Relaxed surfaces of NaSr5Ni8Zn2Si2 (P-3m1)

Miller indices refer to the conventional cell with roughly a = 4.1 Å, c = 27.3 Å. A slab's termination, or an adsorbate's site, needn't be the most stable one. Unless it was free, the lattice is the bulk crystal's, which may come from another functional.

A (11-24) slab (6 Na, 48 Ni, 12 Si, 30 Sr and 12 Zn atoms), relaxed in r2SCAN+rVV10 with the first 66 atoms held:
108
Lattice="7.038 0 0 0 28.6114 0 0 0 30.9672" pbc="T T F"
Ni 1.173 10.397 11.916
Sr 2.346 18.122 12.086
Ni 4.692 4.205 12.201
Zn 0 4.542 12.301
Ni 2.346 4.843 12.39
Sr 3.519 12.574 12.562
Na 3.519 26.88 12.562
Ni 4.692 20.306 12.733
Zn 0 20.607 12.822
Ni 2.346 20.944 12.922
Sr 4.692 7.026 13.037
Ni 5.865 14.752 13.207
Si 1.173 15.063 13.299
Ni 3.519 15.379 13.392
Sr 5.865 1.585 13.544
Sr 4.692 22.987 13.527
Ni 0 9.193 13.679
Si 2.346 9.509 13.773
Ni 4.692 9.82 13.864
Sr 5.865 17.545 14.034
Ni 1.173 3.628 14.149
Zn 3.519 3.965 14.249
Ni 5.865 4.266 14.338
Sr 0 11.997 14.51
Na 0 26.303 14.51
Ni 1.173 19.729 14.681
Zn 3.519 20.03 14.77
Ni 5.865 20.367 14.87
Sr 1.173 6.449 14.985
Ni 2.346 14.175 15.155
Si 4.692 14.485 15.247
Ni 0 14.802 15.34
Sr 2.346 1.008 15.492
Sr 1.173 22.41 15.475
Ni 3.519 8.616 15.627
Si 5.865 8.932 15.721
Ni 1.173 9.242 15.812
Sr 2.346 16.968 15.982
Ni 4.692 3.051 16.097
Zn 0 3.387 16.197
Ni 2.346 3.689 16.286
Sr 3.519 11.42 16.458
Na 3.519 25.726 16.458
Ni 4.692 19.152 16.629
Zn 0 19.453 16.718
Ni 2.346 19.79 16.818
Sr 4.692 5.872 16.933
Ni 5.865 13.598 17.103
Si 1.173 13.908 17.195
Ni 3.519 14.225 17.288
Sr 5.865 0.431 17.44
Sr 4.692 21.833 17.423
Ni 0 8.039 17.575
Si 2.346 8.355 17.669
Ni 4.692 8.665 17.76
Sr 5.865 16.391 17.93
Ni 1.173 2.474 18.045
Zn 3.519 2.81 18.145
Ni 5.865 3.112 18.234
Sr 0 10.843 18.406
Na 0 25.149 18.406
Ni 1.173 18.575 18.577
Zn 3.519 18.876 18.666
Ni 5.865 19.213 18.766
Sr 1.173 5.295 18.881
Ni 2.346 13.021 19.051
Sr 2.458 3.729 7.375
Zn 0.004 5.827 8.285
Ni 4.676 5.549 8.382
Ni 2.377 6.092 8.554
Sr 4.659 8.389 8.809
Na 3.297 28.343 8.792
Sr 5.893 2.871 9.445
Ni 7.035 10.391 9.922
Si 2.366 10.629 10.03
Ni 4.678 10.895 10.13
Ni 1.155 4.824 10.179
Zn 3.524 5.162 10.37
Ni 5.892 5.479 10.402
Sr 7.028 13.233 10.355
Na 6.91 27.54 10.782
Sr 1.158 7.654 10.959
Ni 2.352 15.333 11.363
Sr 2.348 2.222 11.503
Si 4.692 15.606 11.47
Ni 7.03 15.883 11.531
Ni 3.507 9.672 11.787
Si 5.86 10.057 11.878
Si 4.698 13.358 19.09
Ni 0.011 13.74 19.18
Ni 3.528 7.533 19.435
Si 5.865 7.81 19.497
Sr 1.175 21.177 19.492
Ni 1.166 8.084 19.603
Sr 2.357 15.755 19.986
Sr 3.529 10.173 20.617
Ni 4.67 17.907 20.552
Zn 0.006 18.249 20.602
Ni 5.88 12.499 20.828
Ni 2.376 18.597 20.809
Si 1.154 12.774 20.934
Ni 3.522 13.01 21.043
Sr 4.704 20.435 21.575
Sr 5.903 14.967 22.183
Ni 1.15 17.237 22.382
Ni 5.886 17.794 22.575
Zn 3.523 17.492 22.662
Sr 1.099 19.475 23.694

A (11-21) slab (6 Na, 48 Ni, 12 Si, 30 Sr and 12 Zn atoms), relaxed in r2SCAN+rVV10 with the first 38 atoms held:
108
Lattice="7.038 0 0 3.519 27.5081 0 0 0 27.3014" pbc="T T F"
Sr 8.211 23.759 11.497
Na 3.519 27.208 11.752
Sr 2.346 3.149 12.008
Ni 4.692 5.274 12.165
Zn 7.038 5.624 12.191
Ni 2.346 5.938 12.214
Sr 4.692 8.209 12.382
Ni 7.038 10.462 12.549
Si 2.346 10.791 12.574
Ni 4.692 11.114 12.598
Sr 7.038 13.379 12.765
Ni 2.346 15.644 12.933
Si 4.692 15.967 12.957
Ni 7.038 16.296 12.981
Sr 9.384 18.549 13.148
Ni 4.692 20.82 13.316
Zn 7.038 21.134 13.34
Ni 9.384 21.484 13.366
Sr 4.692 23.609 13.523
Na 7.038 27.058 13.778
Sr 5.865 2.999 14.034
Ni 1.173 5.124 14.191
Zn 3.519 5.474 14.217
Ni 5.865 5.788 14.24
Sr 1.173 8.058 14.409
Ni 3.519 10.312 14.575
Si 5.865 10.641 14.6
Ni 8.211 10.964 14.624
Sr 3.519 13.229 14.792
Ni 5.865 15.494 14.959
Si 8.211 15.817 14.983
Ni 3.519 16.146 15.008
Sr 5.865 18.399 15.174
Ni 8.211 20.67 15.343
Zn 3.519 20.984 15.366
Ni 5.865 21.334 15.392
Sr 8.211 23.459 15.549
Na 3.519 26.908 15.805
Sr 2.416 3.708 7.603
Zn 7.041 6.042 8.005
Sr 4.656 8.652 7.993
Na 6.991 0.091 8.197
Ni 4.671 5.787 8.152
Ni 2.376 6.31 8.199
Sr 7.038 13.717 8.452
Ni 7.051 10.867 8.694
Si 2.338 11.116 8.733
Ni 4.666 11.373 8.738
Sr 9.419 18.81 8.76
Ni 2.371 15.996 9.08
Si 4.698 16.248 9.114
Ni 7.024 16.5 9.113
Sr 4.631 23.753 9.116
Zn 7.044 21.41 9.16
Ni 4.671 21.086 9.297
Ni 9.413 21.628 9.337
Sr 5.876 3.426 9.797
Na 6.942 27.421 9.839
Ni 1.157 5.472 10.071
Ni 5.889 6.168 10.14
Zn 3.521 5.809 10.177
Sr 1.159 8.412 10.227
Ni 3.505 10.536 10.613
Si 5.863 10.949 10.622
Ni 8.219 11.361 10.685
Sr 3.52 13.548 10.651
Ni 5.856 15.702 11.003
Si 8.213 16.115 11.005
Sr 5.884 18.701 10.989
Ni 3.533 16.529 11.061
Ni 8.196 20.966 11.235
Zn 3.526 21.279 11.324
Ni 5.889 21.642 11.278
Zn 7.04 5.337 16.236
Sr 2.372 2.898 16.277
Ni 4.674 4.993 16.29
Ni 2.369 5.678 16.325
Ni 7.024 10.09 16.499
Sr 4.677 7.925 16.569
Si 2.344 10.502 16.552
Ni 4.7 10.916 16.553
Sr 7.038 13.071 16.905
Ni 2.337 15.255 16.874
Si 4.694 15.666 16.935
Ni 7.051 16.081 16.943
Sr 2.36 18.209 17.325
Ni 4.669 20.472 17.419
Zn 7.037 20.808 17.381
Ni 9.403 21.163 17.489
Na 7.204 26.652 17.664
Sr 4.675 23.232 17.769
Ni 1.153 5.013 18.234
Ni 5.895 5.547 18.265
Zn 3.522 5.241 18.418
Ni 3.533 10.126 18.447
Si 5.858 10.379 18.445
Sr 5.954 2.892 18.496
Ni 8.185 10.633 18.479
Sr 1.138 7.829 18.812
Ni 5.889 15.25 18.821
Si 8.217 15.508 18.824
Ni 3.504 15.757 18.864
Sr 3.519 12.908 19.107
Ni 8.181 20.287 19.354
Ni 5.884 20.849 19.405
Sr 5.893 17.973 19.562
Zn 3.516 20.591 19.551
Sr 8.114 22.872 19.941

A (11-24) slab (6 Na, 48 Ni, 12 Si, 30 Sr and 12 Zn atoms), relaxed in r2SCAN+rVV10 with the first 40 atoms held:
108
Lattice="7.038 0 0 0 28.6114 0 0 0 27.0712" pbc="T T F"
Ni 0 15.956 11.444
Sr 2.346 2.162 11.596
Sr 1.173 23.564 11.579
Ni 3.519 9.77 11.731
Si 5.865 10.086 11.825
Ni 1.173 10.397 11.916
Sr 2.346 18.122 12.086
Ni 4.692 4.205 12.201
Zn 0 4.542 12.301
Ni 2.346 4.843 12.39
Sr 3.519 12.574 12.562
Na 3.519 26.88 12.562
Ni 4.692 20.306 12.733
Zn 0 20.607 12.822
Ni 2.346 20.944 12.922
Sr 4.692 7.026 13.037
Ni 5.865 14.752 13.207
Si 1.173 15.063 13.299
Ni 3.519 15.379 13.392
Sr 5.865 1.585 13.544
Sr 4.692 22.987 13.527
Ni 0 9.193 13.679
Si 2.346 9.509 13.773
Ni 4.692 9.82 13.864
Sr 5.865 17.545 14.034
Ni 1.173 3.628 14.149
Zn 3.519 3.965 14.249
Ni 5.865 4.266 14.338
Sr 0 11.997 14.51
Na 0 26.303 14.51
Ni 1.173 19.729 14.681
Zn 3.519 20.03 14.77
Ni 5.865 20.367 14.87
Sr 1.173 6.449 14.985
Ni 2.346 14.175 15.155
Si 4.692 14.485 15.247
Ni 0 14.802 15.34
Sr 2.346 1.008 15.492
Sr 1.173 22.41 15.475
Ni 3.519 8.616 15.627
Sr 2.43 3.576 7.426
Ni 3.557 11.065 8.06
Sr 2.468 19.045 8.115
Si 5.869 11.29 8.156
Ni 1.171 11.438 8.203
Zn 7.034 5.719 8.27
Ni 4.668 5.418 8.362
Ni 2.371 5.985 8.521
Sr 3.53 13.891 8.452
Sr 4.682 8.302 8.78
Ni 4.674 21.266 8.845
Zn 0.009 21.608 8.754
Ni 2.385 21.787 8.953
Na 3.138 28.068 8.977
Sr 4.64 23.953 9.194
Ni 5.848 15.981 9.428
Sr 5.872 2.797 9.482
Si 1.195 16.249 9.557
Ni 3.491 16.539 9.626
Ni 7.009 10.306 9.87
Si 2.349 10.692 9.962
Ni 4.698 11.043 10.096
Sr 5.879 18.711 10.115
Ni 1.151 4.782 10.182
Zn 3.518 5.118 10.363
Ni 5.888 5.439 10.39
Sr 0.043 13.199 10.491
Ni 1.166 20.855 10.725
Na 6.784 27.405 10.766
Sr 1.182 7.635 10.946
Zn 3.53 21.187 10.886
Ni 5.899 21.53 10.898
Ni 2.349 15.262 11.305
Si 4.686 15.617 11.386
Si 5.871 8.955 15.685
Ni 1.17 9.31 15.766
Sr 2.337 16.937 16.125
Ni 4.658 3.042 16.173
Zn 7.027 3.384 16.185
Ni 2.353 3.717 16.346
Na 3.773 25.779 16.305
Sr 3.476 11.373 16.58
Ni 4.669 19.133 16.682
Zn 0.001 19.453 16.709
Ni 2.368 19.79 16.889
Sr 4.678 5.861 16.956
Ni 5.859 13.529 16.975
Si 1.17 13.88 17.109
Ni 3.548 14.266 17.201
Ni 0.028 8.033 17.445
Si 2.324 8.323 17.514
Ni 4.709 8.591 17.643
Sr 4.685 21.774 17.589
Sr 5.917 0.619 17.877
Ni 1.134 2.784 18.118
Na 0.381 25.115 18.094
Ni 5.883 3.306 18.226
Zn 3.51 2.964 18.318
Sr 5.875 16.27 18.291
Sr 7.026 10.681 18.619
Ni 1.148 18.587 18.551
Ni 5.889 19.154 18.709
Zn 3.523 18.853 18.801
Ni 2.348 13.133 18.868
Si 4.688 13.282 18.915
Sr 1.051 5.527 18.957
Ni 7 13.507 19.011
Sr 1.089 20.996 19.645

A (11-21) slab (6 Na, 48 Ni, 12 Si, 30 Sr and 12 Zn atoms), relaxed in r2SCAN+rVV10 with the first 40 atoms held:
108
Lattice="7.038 0 0 3.519 27.5081 0 0 0 27.3887" pbc="T T F"
Ni 1.173 5.124 11.535
Zn 3.519 5.474 11.561
Ni 5.865 5.788 11.584
Sr 1.173 8.058 11.752
Ni 3.519 10.312 11.919
Si 5.865 10.641 11.944
Ni 8.211 10.964 11.967
Sr 3.519 13.229 12.135
Ni 5.865 15.494 12.303
Si 8.211 15.817 12.327
Ni 3.519 16.146 12.351
Sr 5.865 18.399 12.518
Ni 8.211 20.67 12.686
Zn 3.519 20.984 12.71
Ni 5.865 21.334 12.735
Sr 8.211 23.459 12.893
Na 3.519 26.908 13.148
Sr 2.346 2.849 13.404
Ni 4.692 4.974 13.561
Zn 7.038 5.324 13.587
Ni 2.346 5.637 13.61
Sr 4.692 7.908 13.778
Ni 7.038 10.162 13.945
Si 2.346 10.491 13.97
Ni 4.692 10.814 13.994
Sr 7.038 13.079 14.161
Ni 2.346 15.344 14.329
Si 4.692 15.667 14.353
Ni 7.038 15.996 14.377
Sr 2.346 18.249 14.544
Ni 4.692 20.52 14.712
Zn 7.038 20.834 14.736
Ni 9.384 21.184 14.762
Sr 4.692 23.308 14.919
Na 7.038 26.758 15.174
Sr 5.865 2.699 15.43
Ni 1.173 4.824 15.587
Zn 3.519 5.174 15.613
Ni 5.865 5.487 15.636
Sr 1.173 7.758 15.805
Sr 1.298 8.368 7.659
Sr 3.526 13.505 7.824
Ni 3.548 10.633 8.067
Si 5.872 10.887 8.096
Ni 8.197 11.143 8.089
Sr 5.899 18.601 8.119
Ni 5.891 15.794 8.447
Sr 8.131 23.551 8.442
Si 8.22 16.05 8.479
Ni 3.507 16.297 8.476
Zn 3.515 21.192 8.507
Ni 8.18 20.89 8.66
Ni 5.885 21.419 8.69
Sr 2.378 3.481 8.963
Na 3.558 27.173 9.44
Ni 4.655 5.44 9.531
Zn 7.042 5.778 9.465
Ni 2.355 6.109 9.597
Sr 4.694 8.274 9.687
Ni 7.034 10.35 9.987
Si 2.352 10.791 9.991
Ni 4.708 11.205 10.047
Sr 7.037 13.363 10.012
Ni 2.338 15.525 10.375
Si 4.695 15.943 10.373
Ni 7.053 16.352 10.423
Sr 9.397 18.514 10.353
Ni 4.668 20.757 10.601
Ni 9.401 21.447 10.633
Zn 7.035 21.105 10.69
Sr 4.671 23.527 10.655
Na 7.048 27.049 11.102
Sr 5.867 3.072 11.162
Ni 3.506 9.926 15.861
Si 5.862 10.341 15.918
Ni 8.221 10.762 15.922
Ni 5.857 15.101 16.243
Sr 3.521 12.914 16.272
Si 8.213 15.512 16.304
Ni 3.533 15.927 16.313
Sr 5.879 18.053 16.7
Ni 8.189 20.305 16.788
Zn 3.518 20.663 16.752
Ni 5.883 20.993 16.858
Sr 8.19 23.051 17.143
Na 3.506 26.591 17.194
Zn 7.039 5.009 17.626
Sr 2.361 2.599 17.663
Ni 4.682 4.712 17.681
Ni 2.37 5.323 17.705
Ni 7.054 9.96 17.801
Si 2.34 10.209 17.802
Ni 4.667 10.48 17.837
Sr 4.667 7.646 18.17
Ni 2.372 15.091 18.188
Si 4.7 15.348 18.194
Ni 7.025 15.596 18.233
Sr 7.044 12.744 18.476
Ni 4.663 20.154 18.728
Ni 9.405 20.679 18.776
Sr 2.383 17.812 18.935
Zn 7.035 20.427 18.924
Na 7.008 26.462 18.861
Sr 4.611 22.75 19.342
Ni 1.133 4.696 19.616
Ni 5.863 5.155 19.653
Sr 6.002 2.513 19.817
Zn 3.505 4.829 19.801

A (11-23) slab (6 Na, 48 Ni, 12 Si, 30 Sr and 12 Zn atoms), relaxed in r2SCAN+rVV10 with the first 41 atoms held:
108
Lattice="7.038 0 0 3.519 28.1019 0 0 0 27.1723" pbc="T T F"
Si 2.346 9.094 11.469
Ni 4.692 9.41 11.539
Ni 8.211 19.352 11.667
Zn 3.519 19.659 11.735
Sr 5.865 1.173 11.79
Ni 5.865 20.002 11.811
Sr 7.038 11.627 12.032
Ni 1.173 3.253 12.252
Zn 3.519 3.596 12.328
Sr 8.211 22.081 12.273
Ni 5.865 3.903 12.397
Ni 2.346 13.845 12.524
Si 4.692 14.161 12.594
Ni 7.038 14.482 12.666
Sr 1.173 6.126 12.89
Na 3.519 25.458 13.023
Sr 2.346 16.688 13.156
Ni 3.519 8.332 13.381
Si 5.865 8.653 13.452
Ni 1.173 8.969 13.522
Ni 4.692 18.911 13.65
Zn 7.038 19.218 13.718
Sr 2.346 0.732 13.773
Ni 9.384 19.561 13.794
Sr 3.519 11.187 14.015
Ni 4.692 2.812 14.236
Zn 7.038 3.155 14.312
Sr 4.692 21.641 14.256
Ni 2.346 3.462 14.38
Ni 5.865 13.404 14.508
Si 8.211 13.72 14.578
Ni 3.519 14.042 14.649
Sr 4.692 5.685 14.874
Na 7.038 25.017 15.007
Sr 5.865 16.248 15.139
Ni 7.038 7.891 15.364
Si 2.346 8.213 15.435
Ni 4.692 8.529 15.506
Ni 8.211 18.471 15.633
Zn 3.519 18.778 15.701
Sr 5.865 0.292 15.757
Sr 5.969 2.399 7.526
Zn 3.522 20.541 7.624
Ni 8.204 20.175 7.731
Ni 5.895 20.632 7.822
Sr 8.051 22.819 7.912
Sr 7.124 12.37 8.075
Zn 3.526 4.592 8.241
Ni 1.157 4.331 8.352
Ni 5.9 4.872 8.481
Sr 1.157 7.218 8.595
Ni 2.376 14.604 8.753
Si 4.701 14.872 8.808
Ni 7.03 15.116 8.831
Sr 2.39 17.501 8.791
Na 10.341 26.409 9.246
Ni 3.509 9.297 9.505
Sr 2.362 1.72 9.623
Si 5.885 9.567 9.633
Ni 4.663 19.784 9.637
Ni 8.175 9.88 9.668
Ni 9.39 20.356 9.741
Zn 7.032 20.125 9.768
Sr 4.653 22.488 10.041
Sr 3.511 12.083 10.059
Ni 4.674 3.724 10.199
Zn 7.04 4.061 10.358
Ni 2.373 4.4 10.37
Ni 5.86 14.138 10.625
Si 8.22 14.576 10.682
Sr 4.691 6.622 10.756
Ni 3.539 14.979 10.785
Sr 5.879 17.142 10.985
Na 6.959 25.848 11.061
Ni 7.044 8.705 11.442
Ni 5.889 19.092 15.844
Sr 7.011 10.747 16.129
Ni 1.149 2.351 16.276
Zn 3.511 2.72 16.284
Ni 5.879 3.009 16.417
Ni 2.324 12.89 16.375
Sr 8.223 21.085 16.44
Si 4.682 13.292 16.487
Ni 7.04 13.736 16.555
Na 3.607 24.539 16.881
Sr 1.128 5.218 17
Sr 2.35 15.743 17.147
Ni 3.511 7.397 17.237
Si 5.857 7.757 17.336
Ni 1.196 8.143 17.394
Ni 4.69 17.868 17.569
Ni 2.398 18.516 17.721
Zn 7.056 18.161 17.763
Sr 5.924 28.041 18.104
Ni 4.662 2.067 18.194
Ni 2.364 2.602 18.317
Sr 3.475 10.291 18.303
Ni 5.874 12.692 18.321
Zn 7.03 2.257 18.403
Si 8.2 12.95 18.352
Ni 3.488 13.2 18.411
Na 7.06 24.123 18.499
Sr 4.676 20.38 18.57
Sr 4.665 4.774 19.147
Ni 7.031 7.156 19.15
Si 2.334 7.325 19.185
Sr 5.738 15.367 19.164
Ni 4.647 7.597 19.267
